Relaxed structures from a DFT study of the aqueous oxidation of the Si-H bond of Si(SiH3)(SnH3)(OH)-H (a cluster model of SiGeSn) by HO2⁻; 3 further explicit waters, multistep oxidation

They can include metastable forms and fragments. Learned potentials proposed many of the starting structures.

The reactants' complex (15 H, 6 O, 2 Si and 1 Sn atoms, charge -1, singlet), relaxed in B3LYP-D4 in a continuum of water:
24
pbc="F F F"
O -0.679 -0.055 0.086
Si -0.569 -0.126 1.698
Si 0.21 1.885 2.646
Sn 1.049 -2.016 2.455
H -1.879 -0.439 2.357
O 0.173 -1.579 -2.666
O 0.903 -1.477 -1.422
O 0.488 0.919 -3.591
O -0.135 2.123 -1.249
O -2.46 -1.292 -1.491
H -1.92 -0.806 -0.812
H 1.575 2.218 2.149
H -0.671 3.046 2.331
H 0.289 1.772 4.13
H 1.228 -2.128 4.169
H 2.648 -1.816 1.836
H 0.551 -3.587 1.94
H 0.28 -0.941 -0.824
H 0.32 -0.68 -3.079
H 1.41 1.142 -3.793
H -0.379 1.31 -0.703
H -0.942 2.658 -1.288
H -1.761 -1.561 -2.117
H 0.272 1.429 -2.764

The products' complex (15 H, 6 O, 2 Si and 1 Sn atoms, charge -1, singlet), relaxed in B3LYP-D4 in a continuum of water:
24
pbc="F F F"
O -1.385 0.543 1.598
Si -0.527 0.676 0.171
Si -0.736 2.939 -0.451
Sn -1.767 -0.853 -1.549
H 2.714 2.581 1.202
O 1.002 0.197 0.284
O 2.898 2.055 0.411
O 2.124 -0.95 -1.881
O 1.302 -2.087 1.588
O -1.363 -2.147 2.213
H -1.472 -0.388 1.924
H -0.031 3.185 -1.739
H -0.16 3.867 0.564
H -2.164 3.318 -0.646
H -2.146 -2.411 -0.891
H -0.861 -1.196 -2.984
H -3.283 -0.248 -2.124
H 2.178 1.36 0.394
H -1.817 -2.539 1.45
H 1.375 -1.167 -2.457
H 1.576 -2.748 0.935
H 1.241 -1.224 1.075
H 1.7 -0.514 -1.091
H -0.398 -2.249 2.006

An intermediate (15 H, 6 O, 2 Si and 1 Sn atoms, charge -1, singlet), relaxed in B3LYP-D4 in a continuum of water:
24
pbc="F F F"
O -1.044 -2.849 0.471
Si 0.37 -1.927 0.265
Si 2.215 -1.54 1.702
Sn 0.65 -0.609 -1.971
H 1.092 -3.174 -0.288
O -1.889 -0.386 1.107
O -0.43 -0.502 1.185
O -2.532 1.081 -1.067
O -0.904 3.249 -0.769
O 0.473 2.029 1.221
H -1.78 -2.286 0.777
H 3.463 -1.754 0.905
H 2.376 -0.23 2.398
H 2.242 -2.578 2.78
H 1.143 1.051 -1.867
H -0.781 -0.524 -2.958
H 1.821 -1.311 -3.047
H 0.161 1.083 1.227
H -2.25 0.606 -1.866
H -1.957 1.889 -1.037
H -0.364 2.854 -0.035
H -2.053 0.148 0.279
H -0.293 3.313 -1.519
H 0.273 2.369 2.106
